Relaxed structures from a DFT study of these cases:
- tetrakis(tert-butoxo)hafnium adsorbed on a full inhibitor layer of bis(dimethylamino)dimethylsilane (bound by SiMe2(NMe2)2 → SiC6H17N2* + ½ H2; 1.9 per nm²) on bare Ru(0001)
- the reaction Hf(OtBu)4 → C16H35HfO4* + H* (by C-H scission; Hf(OtBu)4 = tetrakis(tert-butoxo)hafnium) at a full inhibitor layer of bis(dimethylamino)dimethylsilane (bound by SiMe2(NMe2)2 → SiC6H17N2* + ½ H2; 1.9 per nm²) on bare Ru(0001)
- the reaction [C6H17N2Si]* + Hf(OtBu)4 → OtBu* + [C6H17N2Si]Hf(OtBu)3* (Hf(OtBu)4 = tetrakis(tert-butoxo)hafnium) at a full inhibitor layer of bis(dimethylamino)dimethylsilane (bound by SiMe2(NMe2)2 → SiC6H17N2* + ½ H2; 1.9 per nm²) on bare Ru(0001)
- the reaction Hf(OtBu)4 → Hf(OtBu)3* + OtBu* (Hf(OtBu)4 = tetrakis(tert-butoxo)hafnium) at a full inhibitor layer of bis(dimethylamino)dimethylsilane (bound by SiMe2(NMe2)2 → SiC6H17N2* + ½ H2; 1.9 per nm²) on bare Ru(0001)
- tetrakis(tert-butoxo)hafnium adsorbed on a full inhibitor layer of bis(dimethylamino)dimethylsilane (bound by SiMe2(NMe2)2 → SiC6H17N2* + ½ H2; 1.9 per nm²), less one molecule per cell, on bare Ru(0001)
- the reaction Hf(OtBu)4 → C16H35HfO4* + H* (by C-H scission; Hf(OtBu)4 = tetrakis(tert-butoxo)hafnium) at a full inhibitor layer of bis(dimethylamino)dimethylsilane (bound by SiMe2(NMe2)2 → SiC6H17N2* + ½ H2; 1.9 per nm²), less one molecule per cell, on bare Ru(0001)
- the reaction Hf(OtBu)4 → Hf(OtBu)3* + OtBu* (Hf(OtBu)4 = tetrakis(tert-butoxo)hafnium) at a full inhibitor layer of bis(dimethylamino)dimethylsilane (bound by SiMe2(NMe2)2 → SiC6H17N2* + ½ H2; 1.9 per nm²), less one molecule per cell, on bare Ru(0001)
- the reaction [C6H17N2Si]* + Hf(OtBu)4 → OtBu* + [C6H17N2Si]Hf(OtBu)3* (Hf(OtBu)4 = tetrakis(tert-butoxo)hafnium) at a full inhibitor layer of bis(dimethylamino)dimethylsilane (bound by SiMe2(NMe2)2 → SiC6H17N2* + ½ H2; 1.9 per nm²), less one molecule per cell, on bare Ru(0001)

They can include metastable forms and reference structures, such as a clean host or a free molecule. Learned potentials proposed many of the starting structures, and made any amorphous part.

A slab (C28H70HfN4O4Ru100Si2), relaxed in r2SCAN+rVV10 with the first 50 atoms held:
209
Lattice="13.485 0 0 -6.7425 11.6784 0 0 0 30" pbc="T T F"
Ru 0 1.557 6
Ru 2.697 1.557 6
Ru 5.394 1.557 6
Ru 8.091 1.557 6
Ru 10.788 1.557 6
Ru -1.349 3.893 6
Ru 1.348 3.893 6
Ru 4.045 3.893 6
Ru 6.742 3.893 6
Ru 9.439 3.893 6
Ru -2.697 6.229 6
Ru 0 6.229 6
Ru 2.697 6.229 6
Ru 5.394 6.229 6
Ru 8.091 6.229 6
Ru -4.046 8.564 6
Ru -1.349 8.564 6
Ru 1.348 8.564 6
Ru 4.045 8.564 6
Ru 6.742 8.564 6
Ru -5.394 10.9 6
Ru -2.697 10.9 6
Ru 0 10.9 6
Ru 2.697 10.9 6
Ru 5.394 10.9 6
Ru 1.348 0.779 8.126
Ru 4.045 0.779 8.126
Ru 6.742 0.779 8.126
Ru 9.439 0.779 8.126
Ru 12.136 0.779 8.126
Ru 0 3.114 8.126
Ru 2.697 3.114 8.126
Ru 5.394 3.114 8.126
Ru 8.091 3.114 8.126
Ru 10.788 3.114 8.126
Ru -1.349 5.45 8.126
Ru 1.348 5.45 8.126
Ru 4.045 5.45 8.126
Ru 6.742 5.45 8.126
Ru 9.439 5.45 8.126
Ru -2.697 7.786 8.126
Ru 0 7.786 8.126
Ru 2.697 7.786 8.126
Ru 5.394 7.786 8.126
Ru 8.091 7.786 8.126
Ru -4.046 10.121 8.126
Ru -1.349 10.121 8.126
Ru 1.348 10.121 8.126
Ru 4.045 10.121 8.126
Ru 6.742 10.121 8.126
Ru 5.394 1.559 10.245
Ru 8.086 1.559 10.244
Ru 9.447 3.891 10.245
Ru -4.047 8.566 10.241
Ru -1.345 8.573 10.248
Ru 1.347 8.564 10.244
Ru 6.741 8.566 10.244
Ru -5.397 10.903 10.242
Ru -2.685 10.893 10.25
Ru 2.693 10.898 10.249
Ru 5.392 10.907 10.249
Ru -0.012 1.563 10.273
Ru 2.691 1.558 10.256
Ru 10.803 1.559 10.254
Ru -1.343 3.884 10.255
Ru 1.343 3.887 10.26
Ru 4.057 3.891 10.257
Ru 6.733 3.9 10.273
Ru -2.699 6.228 10.258
Ru -0.001 6.23 10.254
Ru 2.702 6.222 10.253
Ru 5.398 6.222 10.251
Ru 8.089 6.226 10.252
Ru 4.044 8.566 10.25
Ru -0.006 10.889 10.259
Ru 1.379 0.774 12.282
Ru 4.007 0.763 12.277
Ru 6.786 0.767 12.276
Ru 9.407 0.755 12.269
Ru 2.677 3.102 12.278
Ru 8.101 3.107 12.269
Ru -1.359 5.484 12.291
Ru 1.342 5.49 12.279
Ru 4.024 5.465 12.343
Ru 9.454 5.48 12.284
Ru -2.703 7.764 12.288
Ru 0.013 7.773 12.297
Ru 2.664 7.806 12.3
Ru 5.382 7.827 12.273
Ru 8.12 7.817 12.277
Ru -4.087 10.141 12.284
Ru 1.371 10.121 12.304
Ru 4.025 10.084 12.291
Ru 6.755 10.089 12.284
Ru 12.137 0.731 12.386
Ru 0.015 3.136 12.414
Ru 5.411 3.084 12.379
Ru 10.741 3.11 12.352
Ru 6.773 5.488 12.376
Ru -1.365 10.129 12.369
O -1.713 10.635 14.372
C 10.415 2.969 14.488
C 3.89 5.556 14.49
H 3.339 2.88 14.635
H -1.457 5.044 14.562
N 12.148 0.569 14.673
N 5.436 3.014 14.653
N 6.809 5.689 14.663
H 5.742 7.545 14.69
H 7.507 7.678 14.713
H -2.908 8.118 14.731
H -0.432 8.486 14.659
H 4.293 10.457 14.74
H 0.773 0.31 14.764
H 6.396 1.159 14.841
H 4.178 1.331 14.761
H 9.547 2.355 14.753
N -0.19 3.332 14.755
H 2.966 5.085 14.825
H 0.267 5.389 14.794
H 8.897 5.838 14.815
H 3.831 6.601 14.807
H 6.573 10.509 14.841
H 10.046 0.235 14.864
H 7.494 2.532 14.873
H 10.256 3.962 14.913
H 8.268 4.201 14.978
C 4.185 2.375 15.095
C -0.549 4.726 15.095
C 6.657 7.094 15.092
H 1.441 2.071 15.225
C 6.519 2.187 15.208
Si 11.925 2.27 15.191
Si 5.368 4.745 15.155
C 8.081 5.233 15.239
C 4.251 11.467 15.172
C 6.604 11.554 15.179
H 1.772 3.802 15.256
H -3.95 9.441 15.264
C 1.037 3.04 15.506
C -3.033 8.892 15.5
C -1.844 9.856 15.496
C -0.554 9.005 15.64
H 0.387 9.602 15.648
H 1.63 6.82 16.13
H 3.303 8.663 16.063
H 4.081 2.394 16.194
H -0.722 4.846 16.178
H 6.65 7.17 16.192
H 6.484 2.178 16.307
H 8.088 5.347 16.334
H 4.288 11.378 16.269
H 6.639 11.567 16.28
H -0.561 8.16 16.361
H -2.918 11.465 16.415
H -3.145 8.395 16.473
H 0.866 3.078 16.592
C -2.046 10.857 16.659
H -1.217 11.581 16.727
H 4.483 7.65 16.898
H 2.685 5.735 17.031
C 3.671 8.361 17.048
C 11.906 2.221 17.089
C 5.452 4.693 17.053
C 1.949 6.533 17.135
H 10.973 1.77 17.43
H 6.353 4.211 17.441
H -0.757 1.665 17.547
H 8.61 1.831 17.541
H -1.556 3.236 17.495
H 4.59 4.165 17.469
H 5.429 5.707 17.459
H 4.065 9.238 17.566
H -2.293 10.401 17.634
H 1.089 6.149 17.689
C 2.555 7.724 17.861
Hf -0.023 9.759 17.933
O 1.526 8.706 18.016
H 3.189 11.463 18.333
H 7.277 2.432 18.542
C 8.264 1.968 18.568
O 0.563 11.467 18.552
H -1.968 6.468 18.777
H 8.955 2.644 19.077
H 3.815 6.573 19.181
O -1.2 8.956 19.188
C 8.192 0.629 19.29
C 3.034 7.333 19.253
C 2.816 11.639 19.344
H -3.705 8.183 19.401
H -0.39 6.47 19.587
C -1.459 6.646 19.727
H 2.207 6.924 19.837
H 3.439 8.201 19.776
H 10.278 0.59 19.872
H 2.748 10.676 19.855
C -1.698 8.078 20.19
C -3.188 8.362 20.345
H -1.835 5.93 20.46
H 6.606 1.22 20.628
H -3.343 9.402 20.636
C 7.609 0.795 20.688
H -3.627 7.716 21.107
H 0.803 11.504 21.187
H 8.234 1.456 21.292
H 0.127 8.216 21.332
C -0.944 8.37 21.481
H -1.108 9.405 21.786
H -1.281 7.713 22.285

A slab (C28H70HfN4O4Ru100Si2), relaxed in r2SCAN+rVV10 with the first 50 atoms held:
209
Lattice="13.485 0 0 -6.7425 11.6784 0 0 0 30" pbc="T T F"
Ru 0 1.557 6
Ru 2.697 1.557 6
Ru 5.394 1.557 6
Ru 8.091 1.557 6
Ru 10.788 1.557 6
Ru -1.349 3.893 6
Ru 1.348 3.893 6
Ru 4.045 3.893 6
Ru 6.742 3.893 6
Ru 9.439 3.893 6
Ru -2.697 6.229 6
Ru 0 6.229 6
Ru 2.697 6.229 6
Ru 5.394 6.229 6
Ru 8.091 6.229 6
Ru -4.046 8.564 6
Ru -1.349 8.564 6
Ru 1.348 8.564 6
Ru 4.045 8.564 6
Ru 6.742 8.564 6
Ru -5.394 10.9 6
Ru -2.697 10.9 6
Ru 0 10.9 6
Ru 2.697 10.9 6
Ru 5.394 10.9 6
Ru 1.348 0.779 8.126
Ru 4.045 0.779 8.126
Ru 6.742 0.779 8.126
Ru 9.439 0.779 8.126
Ru 12.136 0.779 8.126
Ru 0 3.114 8.126
Ru 2.697 3.114 8.126
Ru 5.394 3.114 8.126
Ru 8.091 3.114 8.126
Ru 10.788 3.114 8.126
Ru -1.349 5.45 8.126
Ru 1.348 5.45 8.126
Ru 4.045 5.45 8.126
Ru 6.742 5.45 8.126
Ru 9.439 5.45 8.126
Ru -2.697 7.786 8.126
Ru 0 7.786 8.126
Ru 2.697 7.786 8.126
Ru 5.394 7.786 8.126
Ru 8.091 7.786 8.126
Ru -4.046 10.121 8.126
Ru -1.349 10.121 8.126
Ru 1.348 10.121 8.126
Ru 4.045 10.121 8.126
Ru 6.742 10.121 8.126
Ru 8.085 1.56 10.24
Ru 5.397 6.219 10.249
Ru -4.049 8.561 10.244
Ru -1.346 8.566 10.228
Ru 6.745 8.571 10.246
Ru -2.692 10.909 10.244
Ru 2.697 10.897 10.248
Ru 5.392 10.902 10.249
Ru -0.01 1.564 10.277
Ru 2.687 1.555 10.251
Ru 5.394 1.56 10.251
Ru 10.801 1.56 10.253
Ru -1.34 3.882 10.257
Ru 1.343 3.886 10.257
Ru 4.055 3.893 10.258
Ru 6.731 3.9 10.275
Ru 9.442 3.892 10.252
Ru -2.698 6.224 10.26
Ru -0.005 6.229 10.255
Ru 2.703 6.222 10.254
Ru 8.09 6.227 10.256
Ru 1.344 8.566 10.251
Ru 4.041 8.568 10.251
Ru -5.397 10.906 10.252
Ru 0.002 10.902 10.255
Ru 6.757 0.745 12.286
Ru 1.389 0.776 12.289
Ru 4.026 0.795 12.287
Ru 9.403 0.752 12.268
Ru 2.681 3.091 12.278
Ru 8.098 3.115 12.274
Ru 10.736 3.107 12.344
Ru -1.358 5.473 12.292
Ru 1.339 5.481 12.279
Ru 4.014 5.466 12.343
Ru 9.445 5.474 12.284
Ru -2.7 7.805 12.318
Ru 0.038 7.769 12.293
Ru 2.662 7.804 12.298
Ru 5.387 7.822 12.272
Ru 8.089 7.802 12.276
Ru -4.032 10.125 12.325
Ru -1.359 10.109 12.315
Ru 1.35 10.121 12.304
Ru 4.025 10.086 12.291
Ru 6.754 10.094 12.279
Ru 12.128 0.726 12.376
Ru 0.012 3.131 12.414
Ru 5.394 3.089 12.38
Ru 6.768 5.492 12.386
O -2.633 9.323 13.867
C 10.377 2.931 14.465
H -1.486 5.004 14.525
C 3.814 5.552 14.487
N 12.127 0.536 14.642
H 5.557 7.549 14.576
H 0.757 0.316 14.711
H 9.524 2.293 14.725
H 7.545 2.715 14.665
N 5.459 3.061 14.654
N -0.221 3.296 14.745
N 6.727 5.755 14.679
H 7.311 7.782 14.678
H 4.297 10.4 14.702
H 4.258 1.332 14.758
H 2.901 5.052 14.817
H 0.232 5.357 14.831
H 3.717 6.59 14.823
H 6.587 10.493 14.781
H 10.031 0.164 14.864
H 6.556 1.277 14.861
H 3.376 2.846 14.864
H 10.189 3.914 14.906
H 8.803 5.993 14.87
C 6.477 7.167 15.039
C 6.643 2.335 15.142
C -0.595 4.687 15.088
H -1.067 7.617 15.13
H -0.487 10.101 15.149
C 4.248 11.406 15.148
C 6.6 11.537 15.129
H 1.42 2.048 15.23
Si 11.888 2.232 15.182
C 4.284 2.343 15.183
H 8.236 4.356 15.198
Si 5.308 4.78 15.178
H 1.729 3.782 15.296
C 8 5.404 15.334
H -2.752 7.109 15.324
C -2.464 9.249 15.3
C 0.999 3.007 15.517
H -1.763 11.276 15.502
C -2.006 7.842 15.646
H -4.556 8.839 15.629
H -4.139 10.561 15.602
H 1.07 8.333 15.724
C -1.412 10.265 15.708
H 2.819 8.498 15.813
C -3.807 9.573 15.935
H 6.399 7.293 16.13
H 6.743 2.406 16.235
H -0.816 4.797 16.161
H 4.3 11.298 16.241
H 6.652 11.535 16.228
H 4.315 2.27 16.28
C 1.887 8.712 16.342
H 7.966 5.633 16.408
H 1.78 9.797 16.423
H 0.806 3.024 16.599
H -1.85 7.747 16.729
H -1.201 10.177 16.783
H -3.727 9.57 17.026
C 11.841 2.15 17.067
C 5.362 4.742 17.069
H 0.99 6.222 17.078
H 2.758 6.201 17.055
H 10.867 1.77 17.386
H 12.607 1.515 17.519
H -1.54 3.146 17.502
H 4.48 4.236 17.471
H 6.247 4.252 17.483
H -2.812 5.628 17.529
H 5.34 5.762 17.463
C 1.885 6.55 17.61
H 3.763 0.218 17.707
C 1.885 8.07 17.724
H 6.232 0.673 17.812
H 9.005 7.457 17.881
H 4.014 8.271 18.051
O 0.703 8.458 18.412
C 3.079 8.558 18.539
H 9.79 4.52 18.595
C -2.938 5.308 18.566
H 1.891 6.094 18.603
H 3.055 9.646 18.63
C 3.654 0.56 18.737
H 3.394 1.622 18.727
C 6.115 1.043 18.833
H 5.943 2.121 18.796
H -1.993 4.893 18.921
C 8.868 7.14 18.917
H 8.031 6.437 18.957
H 2.835 0.007 19.2
Hf -0.966 8.81 19.262
H 7.041 0.854 19.379
C -3.341 6.49 19.442
O -2.299 7.449 19.398
C 4.949 0.331 19.512
H 8.615 8.015 19.519
H 3.059 8.126 19.542
O -1.52 10.619 19.517
C 9.972 6.051 20.892
C 4.802 0.786 20.959
H 4.599 1.858 21.006
H 9.176 5.308 20.977
H -2.585 5.615 21.265
H 3.981 0.253 21.44
H 5.719 0.579 21.513
H -3.767 6.909 21.517

A slab (C12H34N4Ru100Si2), relaxed in r2SCAN+rVV10 with the first 50 atoms held:
152
Lattice="13.485 0 0 -6.7425 11.6784 0 0 0 25" pbc="T T F"
Ru 0 1.557 6
Ru 2.697 1.557 6
Ru 5.394 1.557 6
Ru 8.091 1.557 6
Ru 10.788 1.557 6
Ru -1.349 3.893 6
Ru 1.348 3.893 6
Ru 4.045 3.893 6
Ru 6.742 3.893 6
Ru 9.439 3.893 6
Ru -2.697 6.229 6
Ru 0 6.229 6
Ru 2.697 6.229 6
Ru 5.394 6.229 6
Ru 8.091 6.229 6
Ru -4.046 8.564 6
Ru -1.349 8.564 6
Ru 1.348 8.564 6
Ru 4.045 8.564 6
Ru 6.742 8.564 6
Ru -5.394 10.9 6
Ru -2.697 10.9 6
Ru 0 10.9 6
Ru 2.697 10.9 6
Ru 5.394 10.9 6
Ru 1.348 0.779 8.126
Ru 4.045 0.779 8.126
Ru 6.742 0.779 8.126
Ru 9.439 0.779 8.126
Ru 12.136 0.779 8.126
Ru 0 3.114 8.126
Ru 2.697 3.114 8.126
Ru 5.394 3.114 8.126
Ru 8.091 3.114 8.126
Ru 10.788 3.114 8.126
Ru -1.349 5.45 8.126
Ru 1.348 5.45 8.126
Ru 4.045 5.45 8.126
Ru 6.742 5.45 8.126
Ru 9.439 5.45 8.126
Ru -2.697 7.786 8.126
Ru 0 7.786 8.126
Ru 2.697 7.786 8.126
Ru 5.394 7.786 8.126
Ru 8.091 7.786 8.126
Ru -4.046 10.121 8.126
Ru -1.349 10.121 8.126
Ru 1.348 10.121 8.126
Ru 4.045 10.121 8.126
Ru 6.742 10.121 8.126
Ru 2.69 1.556 10.25
Ru 8.086 1.557 10.238
Ru 9.446 3.893 10.249
Ru -1.349 8.569 10.24
Ru 1.346 8.564 10.25
Ru 6.746 8.568 10.247
Ru -5.395 10.904 10.24
Ru 2.694 10.899 10.245
Ru 5.393 10.904 10.247
Ru -0.01 1.561 10.273
Ru 5.394 1.56 10.252
Ru 10.801 1.56 10.252
Ru -1.342 3.885 10.253
Ru 1.343 3.887 10.258
Ru 4.056 3.89 10.259
Ru 6.73 3.901 10.275
Ru -2.697 6.23 10.257
Ru -0.003 6.231 10.254
Ru 2.702 6.224 10.255
Ru 5.399 6.22 10.251
Ru 8.089 6.228 10.257
Ru -4.043 8.566 10.25
Ru 4.041 8.567 10.254
Ru -2.694 10.902 10.252
Ru -0.004 10.898 10.252
Ru 4.033 0.749 12.293
Ru 6.756 0.738 12.288
Ru 1.389 0.768 12.288
Ru 9.402 0.754 12.267
Ru 2.68 3.092 12.276
Ru 8.101 3.115 12.27
Ru 10.741 3.112 12.339
Ru -1.362 5.485 12.294
Ru 1.343 5.482 12.278
Ru 4.014 5.462 12.341
Ru 9.449 5.478 12.287
Ru -2.693 7.795 12.305
Ru -0.001 7.794 12.299
Ru 2.663 7.803 12.296
Ru 5.384 7.823 12.275
Ru 8.135 7.821 12.283
Ru -4.047 10.129 12.303
Ru -1.35 10.117 12.305
Ru 1.344 10.12 12.306
Ru 4.026 10.089 12.287
Ru 6.76 10.098 12.281
Ru 12.129 0.73 12.377
Ru 0.012 3.128 12.409
Ru 5.398 3.085 12.38
Ru 6.768 5.489 12.384
C 10.399 2.995 14.461
C 3.811 5.524 14.484
H 5.55 7.54 14.526
N 12.093 0.561 14.642
N 5.474 3.031 14.648
H -1.4 5.051 14.55
H 9.53 2.392 14.742
H 7.567 2.724 14.681
N -0.19 3.293 14.722
N 6.723 5.746 14.664
H 7.307 7.776 14.709
H 4.203 10.461 14.696
H 0.713 0.251 14.753
H 9.98 0.259 14.816
H 4.368 1.242 14.813
H 3.397 2.713 14.793
H 2.91 5.004 14.815
H 0.335 5.341 14.803
H 3.703 6.554 14.842
H 6.476 10.473 14.813
H 6.6 1.265 14.854
H 10.249 3.993 14.881
H 8.794 6.033 14.896
C 6.456 7.158 15.02
C 6.667 2.322 15.143
C -0.504 4.696 15.082
C 4.176 11.474 15.127
H 1.408 1.978 15.174
C 4.316 2.278 15.173
Si 11.897 2.267 15.176
H 1.789 3.695 15.229
H 8.258 4.375 15.18
Si 5.311 4.755 15.17
C 6.53 11.516 15.155
C 7.998 5.414 15.331
C 1.032 2.953 15.469
H 6.323 7.276 16.106
H 6.752 2.383 16.237
H -0.684 4.808 16.161
H 4.196 11.378 16.222
H 4.306 2.266 16.272
H 6.558 11.52 16.254
H 7.94 5.622 16.408
H 0.863 2.979 16.554
C 11.851 2.21 17.062
C 5.347 4.723 17.056
H 10.895 1.788 17.383
H 4.436 4.257 17.44
H 5.357 5.744 17.444
H -0.841 1.622 17.528
H -1.584 3.218 17.48
H 6.199 4.197 17.492

A slab (C28H70HfN4O4Ru100Si2, net moment 1 μB), relaxed in r2SCAN+rVV10 with the first 50 atoms held:
209
Lattice="13.485 0 0 -6.7425 11.6784 0 0 0 30" pbc="T T F"
Ru 0 1.557 6
Ru 2.697 1.557 6
Ru 5.394 1.557 6
Ru 8.091 1.557 6
Ru 10.788 1.557 6
Ru -1.349 3.893 6
Ru 1.348 3.893 6
Ru 4.045 3.893 6
Ru 6.742 3.893 6
Ru 9.439 3.893 6
Ru -2.697 6.229 6
Ru 0 6.229 6
Ru 2.697 6.229 6
Ru 5.394 6.229 6
Ru 8.091 6.229 6
Ru -4.046 8.564 6
Ru -1.349 8.564 6
Ru 1.348 8.564 6
Ru 4.045 8.564 6
Ru 6.742 8.564 6
Ru -5.394 10.9 6
Ru -2.697 10.9 6
Ru 0 10.9 6
Ru 2.697 10.9 6
Ru 5.394 10.9 6
Ru 1.348 0.779 8.126
Ru 4.045 0.779 8.126
Ru 6.742 0.779 8.126
Ru 9.439 0.779 8.126
Ru 12.136 0.779 8.126
Ru 0 3.114 8.126
Ru 2.697 3.114 8.126
Ru 5.394 3.114 8.126
Ru 8.091 3.114 8.126
Ru 10.788 3.114 8.126
Ru -1.349 5.45 8.126
Ru 1.348 5.45 8.126
Ru 4.045 5.45 8.126
Ru 6.742 5.45 8.126
Ru 9.439 5.45 8.126
Ru -2.697 7.786 8.126
Ru 0 7.786 8.126
Ru 2.697 7.786 8.126
Ru 5.394 7.786 8.126
Ru 8.091 7.786 8.126
Ru -4.046 10.121 8.126
Ru -1.349 10.121 8.126
Ru 1.348 10.121 8.126
Ru 4.045 10.121 8.126
Ru 6.742 10.121 8.126
Ru 8.084 1.56 10.24
Ru 5.397 6.219 10.249
Ru -4.048 8.561 10.244
Ru -1.346 8.566 10.229
Ru 6.745 8.571 10.246
Ru -2.692 10.909 10.245
Ru 2.697 10.897 10.249
Ru 5.392 10.902 10.249
Ru -0.01 1.564 10.277
Ru 2.687 1.555 10.251
Ru 5.394 1.559 10.251
Ru 10.801 1.56 10.253
Ru -1.34 3.882 10.257
Ru 1.343 3.886 10.257
Ru 4.056 3.893 10.258
Ru 6.731 3.9 10.275
Ru 9.442 3.892 10.251
Ru -2.697 6.224 10.261
Ru -0.005 6.229 10.255
Ru 2.703 6.221 10.253
Ru 8.09 6.227 10.256
Ru 1.344 8.566 10.251
Ru 4.042 8.568 10.25
Ru -5.397 10.906 10.253
Ru 0.003 10.902 10.255
Ru 6.757 0.745 12.286
Ru 1.389 0.777 12.289
Ru 4.026 0.796 12.287
Ru 9.404 0.752 12.268
Ru 2.681 3.091 12.278
Ru 8.098 3.116 12.274
Ru 10.736 3.107 12.343
Ru -1.358 5.473 12.292
Ru 1.34 5.481 12.279
Ru 4.014 5.467 12.343
Ru 9.445 5.474 12.284
Ru -2.699 7.806 12.32
Ru 0.038 7.77 12.292
Ru 2.662 7.803 12.296
Ru 5.386 7.822 12.272
Ru 8.089 7.802 12.276
Ru -4.03 10.125 12.326
Ru -1.359 10.109 12.316
Ru 1.35 10.12 12.305
Ru 4.025 10.086 12.291
Ru 6.754 10.094 12.279
Ru 12.128 0.727 12.376
Ru 0.011 3.131 12.415
Ru 5.395 3.09 12.381
Ru 6.768 5.492 12.386
O -2.631 9.324 13.869
C 10.376 2.93 14.464
H -1.486 5.007 14.521
C 3.813 5.554 14.488
N 12.128 0.536 14.641
H 5.559 7.551 14.574
H 0.757 0.318 14.711
H 9.524 2.291 14.723
H 7.544 2.712 14.672
N 5.458 3.061 14.654
N -0.222 3.297 14.742
N 6.727 5.755 14.676
H 7.313 7.782 14.679
H 4.3 10.4 14.702
H 4.254 1.335 14.753
H 2.901 5.054 14.82
H 0.232 5.358 14.831
H 3.717 6.592 14.826
H 6.589 10.494 14.781
H 10.031 0.163 14.864
H 6.552 1.276 14.867
H 3.375 2.85 14.862
H 10.187 3.912 14.907
H 8.804 5.991 14.863
C 6.478 7.167 15.037
C 6.64 2.334 15.147
C -0.595 4.688 15.085
H -1.066 7.616 15.132
H -0.48 10.094 15.149
C 4.249 11.406 15.147
C 6.601 11.538 15.128
H 1.419 2.048 15.227
Si 11.888 2.232 15.182
C 4.281 2.345 15.181
H 8.235 4.355 15.194
Si 5.308 4.782 15.178
H 1.729 3.782 15.289
C 8.001 5.403 15.329
H -2.752 7.113 15.312
C -2.459 9.249 15.305
C 0.998 3.008 15.513
H -1.754 11.274 15.489
C -2.006 7.839 15.646
H -4.553 8.848 15.634
H -4.128 10.568 15.609
C -1.405 10.265 15.707
H 1.059 8.362 15.803
H 2.811 8.505 15.887
C -3.8 9.578 15.94
H 6.398 7.291 16.129
H 6.735 2.405 16.239
H -0.819 4.797 16.158
H 4.301 11.297 16.24
H 6.652 11.537 16.227
H 4.312 2.268 16.277
H 7.97 5.634 16.402
C 1.882 8.727 16.419
H 1.787 9.812 16.511
H 0.808 3.028 16.595
H -1.857 7.734 16.727
H -1.194 10.189 16.78
H -3.721 9.573 17.031
C 11.844 2.153 17.066
C 5.363 4.745 17.067
H 0.95 6.242 17.133
H 2.72 6.196 17.111
H 10.874 1.763 17.387
H -0.868 1.527 17.519
H -1.549 3.151 17.498
H 4.484 4.235 17.47
H 6.25 4.257 17.481
H 5.337 5.764 17.462
H -2.809 5.613 17.554
H 3.748 0.227 17.734
C 1.851 6.553 17.668
H 6.223 0.651 17.843
C 1.871 8.073 17.797
H 9.013 7.447 17.877
H 4.005 8.239 18.125
O 0.694 8.473 18.482
H 9.773 4.511 18.609
C -2.951 5.295 18.589
C 3.073 8.535 18.614
H 3.384 1.637 18.749
H 1.847 6.091 18.658
H 3.064 9.623 18.713
C 3.637 0.574 18.763
H 5.938 2.114 18.807
C 6.102 1.035 18.858
H 8.018 6.438 18.945
C 8.859 7.135 18.912
H -2.013 4.876 18.959
H 2.814 0.026 19.226
Hf -0.991 8.814 19.313
H 7.025 0.849 19.412
O -2.313 7.433 19.427
C 4.929 0.338 19.542
C -3.359 6.482 19.457
H 8.604 8.016 19.505
H 3.046 8.097 19.613
O -1.555 10.626 19.56
C 9.929 6.046 20.905
C 4.784 0.811 20.984
H 4.582 1.883 21.022
H 9.13 5.305 20.983
H -2.635 5.608 21.293
H 3.962 0.284 21.471
H 5.701 0.608 21.539
H -3.816 6.906 21.524
